Relaxed point defects in Ta9VO25 (I-4)

Each is one defect in a periodic cell, named by the atoms that it adds and removes. Nearby atoms may have rearranged, and its site needn't be the most stable one. Unless it was free, the lattice is the bulk crystal's, which may come from another functional.

Ru in place of one V atom (O75RuTa27V2, charge +3), loosely relaxed in r2SCAN:
105
Lattice="0 0 -11.4833 7.8671 -7.8671 -5.7416 -7.8671 -7.8671 -5.7416" pbc="T T T"
O 0.837 -13.922 -19.151
O -0.174 -11.346 -19.152
O -2.803 -12.307 -19.128
Ta 1.614 -12.277 -19.138
Ta -1.867 -10.646 -19.144
O 1.758 -11.767 -17.22
O 4.491 -10.673 -17.233
O -2.341 -10.34 -17.229
Ta 2.77 -9.818 -17.202
Ta -4.348 -9.324 -17.235
O 0.898 -9.028 -17.246
O -6.009 -8.582 -17.238
O 3.444 -8.102 -17.186
Ta -7.863 -7.862 -17.219
O 0.716 -13.876 -15.288
O -2.804 -12.351 -15.293
Ta 1.465 -12.216 -15.292
O -0.235 -11.306 -15.344
Ta -1.95 -10.628 -15.325
O 2.481 -10.211 -15.3
O -3.899 -9.616 -15.308
O -1.159 -8.76 -15.277
O -7.859 -7.864 -15.308
O 1.166 -6.968 -15.284
O 3.908 -6.11 -15.307
O -2.475 -5.516 -15.299
V 0.006 -7.863 -14.389
O 1.72 -11.741 -13.388
O 4.449 -10.668 -13.398
O -2.321 -10.36 -13.374
Ta 2.786 -9.735 -13.382
Ta -4.408 -9.473 -13.389
O 0.88 -8.987 -13.418
O -6.05 -8.693 -13.374
O 3.484 -8.042 -13.377
Ta -7.862 -7.864 -13.391
O -3.47 -7.688 -13.376
O 6.063 -7.031 -13.374
O -0.866 -6.733 -13.425
Ta 4.418 -6.256 -13.389
Ta -2.775 -5.993 -13.382
O 2.328 -5.372 -13.374
O -4.438 -5.059 -13.395
O -1.712 -3.984 -13.388
O 0.726 -13.859 -11.468
O -2.746 -12.448 -11.476
Ta 1.581 -12.251 -11.483
Ta -1.983 -10.811 -11.491
O 2.478 -10.149 -11.461
O -3.852 -9.652 -11.476
O -1.185 -8.606 -11.471
O -7.86 -7.864 -11.476
O 1.178 -7.108 -11.47
O 3.859 -6.08 -11.475
O -2.46 -5.582 -11.46
Ta 1.993 -4.918 -11.491
Ta -1.57 -3.475 -11.483
O 2.767 -3.285 -11.477
O -0.721 -1.865 -11.47
O -0.185 -11.212 -11.449
O 0.198 -4.505 -11.448
Ru 0.001 -7.865 -10.518
O 1.791 -11.72 -9.568
O 4.586 -10.622 -9.566
O -2.28 -10.335 -9.583
Ta 2.95 -9.851 -9.552
Ta -4.384 -9.439 -9.561
O 0.756 -9.056 -9.58
O -5.993 -8.589 -9.573
O 3.358 -8.055 -9.592
Ta -7.862 -7.863 -9.563
O -3.35 -7.672 -9.6
O 6.002 -7.138 -9.574
O -0.747 -6.689 -9.557
Ta 4.392 -6.287 -9.56
Ta -2.943 -5.876 -9.553
O 2.288 -5.396 -9.583
O -4.577 -5.107 -9.57
O -1.78 -4.009 -9.568
O 2.497 -10.188 -7.67
O -3.873 -9.579 -7.656
O -7.86 -7.863 -7.65
O 3.883 -6.146 -7.655
O -2.493 -5.539 -7.671
Ta 1.876 -5.082 -7.662
O 0.181 -4.389 -7.666
Ta -1.604 -3.451 -7.654
O -0.823 -1.808 -7.669
O -1.117 -8.741 -7.628
O 1.134 -6.993 -7.621
O 2.808 -3.419 -7.65
V 0.004 -7.865 -6.657
O 6.016 -7.153 -5.755
O -0.893 -6.7 -5.768
Ta 4.356 -6.403 -5.752
O -4.484 -5.055 -5.754
O -3.44 -7.624 -5.706
Ta -2.761 -5.91 -5.719
O 2.353 -5.384 -5.744
O -1.75 -3.96 -5.736
O 0.244 -4.421 -3.857
Ta 1.959 -5.098 -3.842
Ta -1.457 -3.511 -3.808
O 2.812 -3.376 -3.808
O -0.71 -1.85 -3.806

Ru in place of one V atom (O75RuTa27V2, charge -2, atomic moments summing to 1 μB), loosely relaxed in r2SCAN:
105
Lattice="0 0 -11.4833 7.8671 -7.8671 -5.7416 -7.8671 -7.8671 -5.7416" pbc="T T T"
Ta 1.577 -12.239 -19.162
O -0.175 -11.297 -19.168
O 0.779 -13.892 -19.14
O -2.702 -12.344 -19.094
Ta -1.889 -10.617 -19.146
O 1.788 -11.768 -17.246
O 4.429 -10.601 -17.228
O -2.256 -10.301 -17.193
Ta 2.719 -9.743 -17.227
Ta -4.375 -9.463 -17.194
O 0.826 -9.022 -17.244
O -6.044 -8.684 -17.211
O 3.407 -8.053 -17.218
Ta 7.864 -7.868 -17.221
O 0.825 -13.925 -15.317
O -2.744 -12.342 -15.316
Ta 1.729 -12.322 -15.317
O -0.149 -11.351 -15.301
Ta -1.835 -10.671 -15.291
O 2.426 -10.153 -15.294
O -3.878 -9.594 -15.284
O 3.872 -6.14 -15.284
O -2.429 -5.585 -15.294
O -1.115 -8.755 -15.003
O 1.112 -6.978 -15.006
V -0.001 -7.865 -14.065
O 4.499 -10.662 -13.487
O -4.499 -5.071 -13.489
O 1.808 -11.79 -13.404
O -2.431 -10.529 -13.404
Ta 2.831 -9.766 -13.375
Ta -4.406 -9.504 -13.379
O -6.044 -8.655 -13.41
O 3.495 -8.062 -13.361
Ta 7.865 -7.867 -13.394
O -3.495 -7.675 -13.361
O 6.044 -7.079 -13.426
Ta 4.402 -6.232 -13.378
Ta -2.834 -5.97 -13.375
O 2.436 -5.204 -13.405
O -1.81 -3.947 -13.404
O 0.895 -9.025 -13.049
O -0.897 -6.704 -13.049
O 1.581 -6.826 -11.557
O 0.84 -13.933 -11.481
Ta 1.641 -12.276 -11.497
O -0.181 -11.408 -11.521
Ta -1.887 -10.704 -11.485
O 2.642 -10.305 -11.518
O -4.01 -9.682 -11.471
O -1.57 -8.91 -11.527
Ru 0.001 -7.863 -11.482
O 7.863 -7.868 -11.482
O 4.021 -6.06 -11.469
O -2.645 -5.432 -11.516
Ta 1.884 -5.027 -11.484
O 0.18 -4.326 -11.514
Ta -1.649 -3.458 -11.497
O -0.848 -1.802 -11.484
O -2.921 -12.368 -11.424
O 2.928 -3.373 -11.435
O 0.926 -8.944 -10.079
O -0.915 -6.782 -10.079
O 1.74 -11.752 -9.594
O 4.418 -10.612 -9.587
Ta 2.574 -9.63 -9.61
Ta -4.399 -9.478 -9.563
O 3.487 -8.024 -9.551
Ta -7.865 -7.867 -9.562
O -3.478 -7.713 -9.555
Ta 4.403 -6.257 -9.56
Ta -2.569 -6.105 -9.61
O -4.42 -5.13 -9.591
O -1.743 -3.984 -9.593
O 0.009 -0.01 -9.566
O -2.383 -10.451 -9.535
O -6.056 -8.678 -9.539
O 6.062 -7.049 -9.523
O 2.376 -5.29 -9.536
O 2.397 -10.136 -7.685
O -1.145 -8.714 -7.685
O 1.145 -7.021 -7.678
O -2.4 -5.599 -7.685
Ta 1.887 -5.12 -7.662
O 0.173 -4.439 -7.681
Ta -1.579 -3.497 -7.677
O -0.782 -1.845 -7.654
O -3.878 -9.637 -7.635
O -7.858 -7.874 -7.646
O 3.875 -6.098 -7.633
O 2.703 -3.394 -7.615
V -0.002 -7.87 -6.73
O -0.832 -6.721 -5.762
O -1.791 -3.969 -5.762
O -3.41 -7.684 -5.738
O 6.042 -7.056 -5.726
Ta 4.372 -6.273 -5.709
Ta -2.725 -5.993 -5.744
O 2.256 -5.432 -5.708
O -4.435 -5.138 -5.749
Ta 1.836 -5.062 -3.805
O 0.147 -4.383 -3.812
Ta -1.726 -3.414 -3.834
O 2.738 -3.388 -3.836
O -0.828 -1.809 -3.834

Ru in place of one V atom (O75RuTa27V2, atomic moments summing to 2.8 μB), loosely relaxed in r2SCAN:
105
Lattice="0 0 -11.4833 7.8671 -7.8671 -5.7416 -7.8671 -7.8671 -5.7416" pbc="T T T"
Ta -0.001 -15.73 -22.962
O 0.001 -15.731 -21.05
Ta 1.571 -12.243 -19.154
O -0.177 -11.314 -19.158
Ta -1.887 -10.619 -19.152
Ta 0.001 -15.731 -19.136
O 0.792 -13.896 -19.136
O -2.739 -12.329 -19.11
O 0.844 -9.013 -17.271
O 0.003 -15.729 -17.222
O 1.789 -11.763 -17.237
O 4.433 -10.617 -17.235
O -2.269 -10.312 -17.204
Ta 2.731 -9.742 -17.216
Ta -4.375 -9.439 -17.204
O -6.039 -8.666 -17.213
O 3.423 -8.053 -17.211
O 0.811 -13.908 -15.309
O -2.74 -12.332 -15.29
Ta 1.663 -12.292 -15.312
O -0.15 -11.33 -15.317
Ta -1.852 -10.659 -15.308
O 2.42 -10.135 -15.288
O -3.864 -9.607 -15.292
O 3.865 -6.122 -15.292
O -2.416 -5.594 -15.287
O -1.115 -8.732 -15.093
O 1.108 -6.991 -15.095
V -0.001 -7.863 -14.155
O 4.486 -10.648 -13.455
O -4.485 -5.081 -13.46
O 0.004 -15.729 -13.391
O 1.789 -11.763 -13.404
O -2.375 -10.457 -13.392
Ta 2.837 -9.759 -13.376
Ta -4.407 -9.493 -13.385
O -6.042 -8.657 -13.416
O 3.473 -8.047 -13.364
O -3.471 -7.682 -13.366
O 6.044 -7.07 -13.415
Ta 4.408 -6.235 -13.386
Ta -2.836 -5.969 -13.374
O 2.375 -5.27 -13.393
O -1.789 -3.967 -13.403
O 0.836 -8.939 -13.06
O -0.835 -6.795 -13.046
O 0.828 -13.918 -11.484
Ta 1.637 -12.274 -11.492
O -0.185 -11.374 -11.51
Ta -1.902 -10.722 -11.49
O 2.586 -10.26 -11.505
O -3.992 -9.679 -11.472
O -1.535 -8.85 -11.456
O 1.535 -6.879 -11.462
O 3.993 -6.048 -11.473
O -2.588 -5.465 -11.504
Ta 1.901 -5.005 -11.49
O 0.184 -4.354 -11.508
Ta -1.637 -3.453 -11.491
O -0.828 -1.809 -11.487
O -2.888 -12.364 -11.436
O 2.887 -3.363 -11.438
Ru -0.003 -7.86 -11.176
O 0.87 -8.982 -9.974
O -0.871 -6.739 -9.977
O 1.753 -11.753 -9.584
O 4.428 -10.619 -9.582
O -2.372 -10.434 -9.55
Ta 2.69 -9.682 -9.584
Ta -4.406 -9.483 -9.565
O 3.463 -8.025 -9.555
Ta 7.866 -7.865 -9.563
O -3.461 -7.703 -9.555
Ta 4.405 -6.245 -9.566
Ta -2.7 -6.042 -9.583
O 2.371 -5.296 -9.551
O -4.434 -5.114 -9.586
O -1.753 -3.972 -9.584
O -6.047 -8.665 -9.546
O 6.047 -7.062 -9.545
O 2.423 -10.142 -7.686
O -1.142 -8.725 -7.693
O 1.143 -7.004 -7.693
O -2.426 -5.584 -7.686
Ta 1.887 -5.109 -7.669
O 0.176 -4.417 -7.671
Ta -1.569 -3.484 -7.669
O -0.79 -1.832 -7.651
O -3.88 -9.628 -7.639
O 3.879 -6.099 -7.639
O 2.738 -3.398 -7.629
V 0 -7.864 -6.747
O -0.844 -6.713 -5.792
O -4.433 -5.111 -5.751
O -1.79 -3.966 -5.752
O -3.422 -7.675 -5.729
O 6.039 -7.06 -5.73
Ta 4.374 -6.288 -5.719
Ta -2.73 -5.986 -5.732
O 2.268 -5.417 -5.72
Ta 1.849 -5.067 -3.825
O 0.151 -4.39 -3.83
Ta -1.67 -3.434 -3.828
O 2.743 -3.395 -3.808
O -0.817 -1.816 -3.826

Ru in place of one V atom (O75RuTa27V2, charge +2, atomic moments summing to 0.9 μB), relaxed in r2SCAN:
105
Lattice="0 0 -11.4833 7.8671 -7.8671 -5.7416 -7.8671 -7.8671 -5.7416" pbc="T T T"
O 0.823 -13.921 -19.152
O -0.176 -11.345 -19.16
O -2.796 -12.317 -19.117
Ta 1.614 -12.278 -19.149
Ta -1.868 -10.646 -19.147
O 0.887 -9.027 -17.264
O 1.759 -11.77 -17.231
O 4.474 -10.664 -17.245
O -2.334 -10.343 -17.225
Ta 2.76 -9.796 -17.213
Ta -4.363 -9.368 -17.232
O -6.024 -8.617 -17.235
O 3.449 -8.088 -17.197
O 0.748 -13.89 -15.3
O -2.796 -12.343 -15.292
Ta 1.501 -12.231 -15.305
O -0.221 -11.317 -15.341
Ta -1.929 -10.628 -15.323
O 2.474 -10.201 -15.312
O -3.902 -9.626 -15.307
O -1.159 -8.754 -15.269
O 1.158 -6.981 -15.269
O 3.901 -6.109 -15.306
O -2.475 -5.534 -15.313
V 0.001 -7.869 -14.362
O 1.732 -11.753 -13.401
O 4.45 -10.663 -13.419
O -2.328 -10.366 -13.378
Ta 2.779 -9.736 -13.389
Ta -4.41 -9.481 -13.389
O 0.874 -9.002 -13.409
O -6.053 -8.69 -13.386
O 3.477 -8.043 -13.378
O -3.475 -7.693 -13.381
O 6.054 -7.044 -13.385
O -0.873 -6.733 -13.412
Ta 4.41 -6.254 -13.388
Ta -2.778 -6 -13.391
O 2.327 -5.371 -13.378
O -4.45 -5.073 -13.421
O -1.734 -3.982 -13.402
O 0.756 -13.883 -11.479
O -2.777 -12.411 -11.473
Ta 1.594 -12.261 -11.491
O -0.19 -11.265 -11.467
Ta -1.96 -10.775 -11.489
O 2.495 -10.175 -11.482
O -3.872 -9.651 -11.475
O -1.202 -8.692 -11.455
O 1.199 -7.043 -11.45
O 3.871 -6.085 -11.474
O -2.493 -5.56 -11.483
Ta 1.959 -4.96 -11.49
O 0.189 -4.469 -11.465
Ta -1.594 -3.473 -11.492
O 2.776 -3.324 -11.473
O -0.757 -1.852 -11.482
Ru -0.002 -7.869 -10.53
O 1.783 -11.739 -9.579
O 4.543 -10.645 -9.581
O -2.308 -10.362 -9.572
Ta 2.906 -9.827 -9.564
Ta -4.395 -9.461 -9.562
O 0.826 -9.065 -9.605
O -6.016 -8.626 -9.572
O 3.397 -8.057 -9.588
O -3.399 -7.678 -9.593
O 6.015 -7.11 -9.574
O -0.826 -6.672 -9.602
Ta 4.393 -6.273 -9.562
Ta -2.907 -5.909 -9.566
O 2.307 -5.374 -9.572
O -4.543 -5.09 -9.582
O -1.783 -3.996 -9.58
O -0.001 -0.001 -9.572
O 2.496 -10.194 -7.676
O -3.886 -9.6 -7.654
O 3.884 -6.135 -7.653
O -2.498 -5.541 -7.677
Ta 1.868 -5.089 -7.665
O 0.175 -4.393 -7.674
Ta -1.614 -3.458 -7.666
O -0.821 -1.815 -7.669
Ta 0 -0.001 -7.656
O -1.132 -8.743 -7.641
O 1.133 -6.995 -7.64
O 2.794 -3.418 -7.636
V 0 -7.868 -6.687
O 6.023 -7.118 -5.752
O -0.886 -6.707 -5.784
O -4.475 -5.071 -5.764
O -3.45 -7.647 -5.718
Ta 4.362 -6.367 -5.749
Ta -2.761 -5.939 -5.732
O 2.333 -5.392 -5.742
O -1.759 -3.966 -5.748
O 0 0.001 -5.74
O 0.22 -4.418 -3.854
Ta 1.929 -5.107 -3.84
Ta -1.502 -3.505 -3.823
O 2.796 -3.393 -3.81
O -0.749 -1.844 -3.819
Ta -0.001 0 -3.828
O -0.001 0 -1.914
Ta 0 0 0

Ru in place of one V atom (O150RuTa54V5, charge +1, atomic moments summing to 1.8 μB), loosely relaxed in r2SCAN:
210
Lattice="7.8671 7.8671 9.5694 -7.8671 7.8671 9.5694 0 -15.7341 3.8278" pbc="T T T"
O -0.002 0.001 1.912
O -0.176 -11.303 3.826
O 1.224 -7.038 3.815
O 0.177 -4.429 3.828
Ta -1.615 -3.467 3.821
O -0.793 -1.833 3.824
O 1.831 -0.793 3.818
Ta -0.002 0.002 3.826
O -1.818 0.812 3.832
O 0.82 1.818 3.829
Ru -0.001 -7.868 4.783
O 1.784 -11.751 5.736
O 2.308 -5.384 5.742
O -1.785 -3.982 5.735
O 0.003 -0.007 5.74
O -3.968 1.778 5.747
O 1.779 3.968 5.733
O 0.829 -9.09 5.753
O -0.828 -6.644 5.754
Ta -2.843 -5.958 5.754
O -0.17 -11.34 7.642
Ta -1.862 -10.643 7.646
O 2.495 -10.188 7.648
O -2.496 -5.547 7.649
Ta 1.862 -5.093 7.647
O 0.171 -4.393 7.645
O -3.416 -2.781 7.63
O 3.412 2.778 7.634
Ta 1.623 3.458 7.648
O -0.17 4.391 7.641
Ta -1.86 5.094 7.642
O -2.775 -12.325 7.661
Ta 1.624 -12.272 7.654
O -1.152 -8.738 7.684
O 1.149 -6.997 7.687
O 3.89 -6.096 7.657
Ta -1.626 -3.463 7.655
O 2.778 -3.413 7.662
O -0.822 -1.819 7.656
Ta 3.459 -1.62 7.662
O 1.815 -0.819 7.659
O -4.39 -0.171 7.669
Ta -0.005 0 7.655
O 4.39 0.173 7.668
O -1.819 0.821 7.653
Ta -3.463 1.628 7.658
O 0.817 1.815 7.652
Ta 5.095 1.864 7.668
O -5.546 2.497 7.659
O -2.777 3.413 7.675
O 2.494 5.536 7.65
O -3.893 6.088 7.659
V -0.002 -7.868 8.619
O 4.458 -10.648 9.542
O 0.877 -9.025 9.533
O -0.879 -6.709 9.535
O -4.457 -5.082 9.546
O 0.874 6.706 9.535
O -2.315 -10.361 9.572
Ta 2.775 -9.734 9.584
Ta -4.403 -9.492 9.572
O 3.475 -8.043 9.588
O -3.476 -7.694 9.587
Ta 4.406 -6.249 9.569
Ta -2.777 -6.004 9.585
O 2.318 -5.375 9.574
O 5.082 -4.457 9.59
O -1.781 -3.97 9.563
Ta 6 -2.775 9.554
O -5.374 -2.315 9.564
O 3.965 -1.78 9.576
O -0.001 0.001 9.569
O -6.713 0.877 9.607
O -3.971 1.781 9.576
O 5.374 2.317 9.565
Ta -6.004 2.775 9.553
O 1.778 3.964 9.564
Ta 6.246 4.403 9.567
O -5.089 4.459 9.596
O 4.455 5.082 9.555
O -2.319 5.375 9.574
Ta 2.761 5.974 9.584
O 7.053 6.046 9.57
Ta -4.401 6.244 9.566
O -6.044 7.055 9.564
O 3.463 7.673 9.586
Ta -7.86 7.862 9.568
O -1.155 -8.743 11.519
O 1.151 -6.992 11.526
O 3.895 -6.104 11.487
O -2.499 -5.545 11.481
Ta 1.862 -5.098 11.47
O 0.174 -4.391 11.469
O -6.095 -3.89 11.48
Ta -1.623 -3.465 11.479
O 2.782 -3.417 11.511
O -3.414 -2.78 11.475
O 5.545 -2.496 11.489
Ta -5.093 -1.862 11.492
O -0.821 -1.82 11.483
Ta 3.46 -1.625 11.485
O -6.998 -1.152 11.455
O 1.816 -0.822 11.484
O -4.392 -0.171 11.494
Ta -0.002 -0.002 11.482
O 4.391 0.171 11.493
O -1.818 0.821 11.481
O 6.996 1.151 11.456
Ta -3.462 1.626 11.482
O 0.818 1.816 11.486
Ta 5.091 1.861 11.492
O -5.547 2.495 11.49
O 3.412 2.779 11.478
O -2.783 3.416 11.51
Ta 1.62 3.46 11.485
O 6.095 3.889 11.48
O -0.174 4.389 11.468
Ta -1.861 5.096 11.467
O 2.492 5.536 11.483
O -3.891 6.103 11.487
O -1.151 6.99 11.523
O 1.159 8.744 11.518
V -0.004 -7.87 12.445
V 0.004 7.869 12.44
O -3.479 -7.69 13.412
O 6.039 -7.077 13.388
O -0.883 -6.714 13.364
Ta 4.385 -6.306 13.393
O -7.073 -6.035 13.4
Ta -2.777 -6.002 13.41
O 2.33 -5.385 13.401
O -4.464 -5.082 13.386
O 5.089 -4.497 13.415
Ta -6.252 -4.401 13.392
O -1.766 -3.973 13.392
Ta 5.958 -2.846 13.384
O -5.383 -2.307 13.397
O 3.982 -1.784 13.403
O 6.641 -0.828 13.383
O 0 0 13.398
O -3.982 1.784 13.402
O 5.384 2.307 13.397
Ta -5.958 2.844 13.384
O 1.768 3.974 13.396
O -5.087 4.495 13.414
O 4.464 5.083 13.383
O -2.328 5.384 13.399
Ta 2.778 6.002 13.411
Ta -4.381 6.303 13.391
O 0.884 6.715 13.36
O 3.483 7.69 13.41
O -3.461 8.061 13.412
O -0.871 9.027 13.358
Ta 4.406 9.487 13.404
Ta -2.758 9.758 13.411
O 2.331 10.356 13.401
O -4.449 10.654 13.37
O 3.898 -6.102 15.313
O -2.481 -5.537 15.304
Ta 1.894 -5.103 15.298
O 0.197 -4.403 15.293
Ta -1.563 -3.484 15.306
O 2.787 -3.405 15.325
O -3.369 -2.775 15.292
O 5.56 -2.484 15.31
Ta -5.023 -1.909 15.324
O -0.783 -1.831 15.311
Ta 3.469 -1.614 15.317
O 1.835 -0.792 15.31
O -4.43 -0.176 15.311
Ta 0.002 0.003 15.312
O 4.431 0.176 15.311
O -1.833 0.793 15.31
Ta -3.468 1.613 15.316
O 0.787 1.836 15.314
O 3.372 2.777 15.293
O -2.785 3.404 15.323
Ta 1.567 3.49 15.312
O -0.194 4.405 15.294
Ta -1.892 5.103 15.297
O 2.487 5.547 15.305
O -3.897 6.101 15.313
O -1.16 6.989 15.346
O 1.152 8.746 15.347
O -2.488 10.196 15.307
Ta 1.864 10.641 15.297
O 0.176 11.345 15.294
Ta -1.618 12.276 15.316
O 2.784 12.321 15.324
V -0.003 7.867 16.265
O -1.761 -3.97 17.218
O 3.979 -1.773 17.228
O 0.002 -0.001 17.224
O 1.766 3.978 17.218
O -2.331 5.373 17.229
Ta 2.772 6.009 17.237
O 0.875 6.714 17.185
O -0.877 9.021 17.188
O -1.777 11.764 17.222
O -0.815 -1.815 19.15
O 1.821 -0.819 19.136
Ta 0.005 0.002 19.139
O -1.817 0.818 19.132
O 0.819 1.822 19.14
Ta 1.621 3.466 19.137
O -0.177 4.393 19.119
O 0.173 11.341 19.121
O -1.161 6.989 19.174
V -0.003 7.866 20.092
O 0.005 0.005 21.052

Sb in place of one V atom (O75SbTa27V2), loosely relaxed in r2SCAN:
105
Lattice="0 0 -11.4833 7.8671 -7.8671 -5.7416 -7.8671 -7.8671 -5.7416" pbc="T T T"
O -0.171 -11.345 -19.153
Ta -1.864 -10.645 -19.161
O 0.817 -13.919 -19.13
O -2.773 -12.323 -19.135
Ta 1.621 -12.273 -19.137
O 0.873 -9.018 -17.286
O 1.766 -11.76 -17.223
O 4.459 -10.643 -17.231
O -2.309 -10.346 -17.232
Ta 2.767 -9.746 -17.207
Ta -4.393 -9.468 -17.234
O -6.044 -8.673 -17.234
O 3.463 -8.05 -17.214
O 0.803 -13.911 -15.303
O -2.775 -12.328 -15.303
Ta 1.601 -12.261 -15.304
O -0.182 -11.333 -15.325
Ta -1.878 -10.635 -15.331
O 2.476 -10.176 -15.306
O -3.893 -9.634 -15.315
O 3.892 -6.101 -15.314
O -2.479 -5.559 -15.306
O -1.149 -8.742 -15.249
O 1.149 -6.994 -15.249
V -0.001 -7.866 -14.321
O 1.768 -11.761 -13.395
O 4.455 -10.641 -13.4
O -2.345 -10.393 -13.404
Ta 2.777 -9.73 -13.378
Ta -4.405 -9.489 -13.401
O 0.868 -9.018 -13.382
O -6.052 -8.687 -13.409
O 3.478 -8.038 -13.388
O -3.478 -7.697 -13.388
O 6.051 -7.049 -13.407
O -0.869 -6.715 -13.385
Ta 4.404 -6.246 -13.401
Ta -2.779 -6.004 -13.377
O 2.344 -5.343 -13.403
O -4.457 -5.095 -13.402
O -1.769 -3.974 -13.394
O 0.803 -13.911 -11.484
O -2.804 -12.342 -11.465
Ta 1.621 -12.272 -11.479
O -0.179 -11.333 -11.488
Ta -1.887 -10.668 -11.509
O 2.503 -10.192 -11.482
O -3.927 -9.658 -11.486
O -1.317 -8.745 -11.51
O 1.315 -6.989 -11.512
O 3.926 -6.077 -11.485
O -2.504 -5.543 -11.482
Ta 1.885 -5.068 -11.507
O 0.179 -4.4 -11.483
Ta -1.621 -3.464 -11.478
O 2.804 -3.394 -11.466
O -0.806 -1.824 -11.485
Sb 0 -7.867 -10.531
O 1.791 -11.793 -9.569
O 4.475 -10.669 -9.586
O -2.323 -10.372 -9.573
Ta -4.404 -9.487 -9.576
O -6.044 -8.673 -9.57
O 3.466 -8.046 -9.568
O -3.465 -7.689 -9.57
O 6.044 -7.062 -9.569
O -0.876 -6.552 -9.55
Ta 4.403 -6.247 -9.576
O 2.323 -5.365 -9.571
O -4.474 -5.067 -9.59
O -1.791 -3.941 -9.568
O -0.001 -0.001 -9.572
Ta 2.799 -9.753 -9.546
O 0.878 -9.18 -9.546
Ta -2.797 -5.983 -9.546
O 2.523 -10.211 -7.651
O -3.894 -9.636 -7.66
O -1.151 -8.736 -7.669
O 1.15 -6.999 -7.667
O 3.892 -6.099 -7.659
O -2.523 -5.524 -7.651
Ta 1.862 -5.09 -7.677
O 0.17 -4.39 -7.665
Ta -1.622 -3.463 -7.652
O 2.772 -3.412 -7.654
Ta 0 -0.001 -7.656
O -0.819 -1.816 -7.646
V 0 -7.869 -6.731
O 6.043 -7.064 -5.752
O -0.873 -6.718 -5.804
Ta 4.392 -6.268 -5.75
O -4.46 -5.095 -5.751
O -3.463 -7.686 -5.734
Ta -2.767 -5.99 -5.724
O 2.308 -5.39 -5.748
O -1.767 -3.975 -5.739
O 0.001 -0.001 -5.741
Ta 1.878 -5.099 -3.846
O 0.181 -4.404 -3.836
Ta -1.601 -3.474 -3.82
O 2.774 -3.408 -3.823
O -0.803 -1.825 -3.82
Ta 0 0 -3.828
O 0.001 0 -1.915
Ta 0 -0.001 -0.001

Sb in place of one V atom (O75SbTa27V2, charge +2), loosely relaxed in r2SCAN:
105
Lattice="0 0 -11.4833 7.8671 -7.8671 -5.7416 -7.8671 -7.8671 -5.7416" pbc="T T T"
O 0.823 -13.911 -19.18
O -2.757 -12.322 -19.151
Ta 1.528 -12.228 -19.173
O -0.203 -11.329 -19.158
Ta -1.904 -10.616 -19.149
O 1.75 -11.747 -17.26
O 4.486 -10.645 -17.325
O -2.344 -10.369 -17.201
Ta 2.746 -9.785 -17.244
Ta -4.351 -9.391 -17.205
O 0.906 -8.965 -17.236
O -6.005 -8.631 -17.22
O 3.476 -8.099 -17.214
Ta 0.004 -15.722 -15.311
O 0.733 -13.877 -15.297
Ta 1.537 -12.233 -15.32
O -0.185 -11.254 -15.344
Ta -1.924 -10.666 -15.299
O 2.526 -10.198 -15.33
O -3.881 -9.639 -15.274
O 3.88 -6.127 -15.32
O -2.37 -5.607 -15.25
O -2.753 -12.355 -15.219
O -1.209 -8.686 -15.235
O 1.031 -6.901 -15.139
V -0.031 -7.92 -14.294
O 0.864 -9.101 -13.513
O 1.771 -11.785 -13.406
O 4.478 -10.652 -13.359
Ta 2.839 -9.748 -13.405
Ta -4.399 -9.486 -13.362
O -6.046 -8.692 -13.366
O 3.483 -8.038 -13.394
Ta -7.853 -7.865 -13.398
O -3.516 -7.658 -13.395
O 6.065 -7.047 -13.414
Ta 4.428 -6.245 -13.409
Ta -2.889 -5.94 -13.366
O 2.418 -5.239 -13.426
O -4.486 -5.024 -13.441
O -1.73 -4.026 -13.385
O -2.271 -10.324 -13.336
O -0.901 -6.96 -12.964
O 1.582 -6.986 -11.615
O 0.891 -13.983 -11.492
O -2.876 -12.39 -11.465
Ta 1.613 -12.304 -11.511
O -0.242 -11.559 -11.476
Ta -1.923 -10.816 -11.464
O 2.454 -10.188 -11.515
O -3.814 -9.585 -11.467
O 7.841 -7.845 -11.481
O 3.964 -6.017 -11.481
O -2.549 -5.551 -11.46
Ta 2.005 -5.001 -11.513
O 0.145 -4.694 -11.45
Ta -1.615 -3.482 -11.464
O 2.757 -3.302 -11.458
O -0.677 -1.922 -11.495
Ta 0.025 -0.027 -11.484
O -0.714 -9.066 -11.214
Sb -0.166 -7.197 -11.09
O 0.32 -8.929 -10.064
O 1.742 -11.718 -9.598
O 4.481 -10.628 -9.563
O -2.345 -10.38 -9.563
Ta 2.85 -9.816 -9.618
Ta -4.394 -9.451 -9.568
O -6.05 -8.661 -9.58
O 3.346 -8.044 -9.598
O 5.999 -7.128 -9.569
O -0.956 -6.497 -9.572
Ta 4.382 -6.301 -9.563
O 2.353 -5.32 -9.567
O -4.533 -5.036 -9.618
O -1.82 -3.902 -9.555
O -0.03 -0.047 -9.57
O -3.49 -7.661 -9.537
Ta -2.885 -5.933 -9.493
O 2.398 -10.137 -7.722
O 7.833 -7.886 -7.655
O 1.151 -7.008 -7.711
O 3.883 -6.147 -7.651
Ta 1.882 -5.106 -7.669
O 0.184 -4.397 -7.667
O -3.895 -9.619 -7.648
O -1.144 -8.749 -7.596
O -2.538 -5.503 -7.626
Ta -1.572 -3.461 -7.633
O 2.806 -3.418 -7.578
O -0.8 -1.816 -7.621
V 0.018 -7.845 -6.723
O -0.843 -6.664 -5.825
O -3.416 -7.66 -5.708
O 6.058 -7.09 -5.738
Ta 4.38 -6.369 -5.749
Ta -2.737 -5.955 -5.69
O 2.297 -5.45 -5.743
O -4.427 -5.065 -5.661
O -1.756 -3.962 -5.703
Ta 1.934 -5.068 -3.853
O 2.799 -3.377 -3.903
O 0.229 -4.341 -3.827
Ta -1.514 -3.485 -3.798
O -0.806 -1.817 -3.81
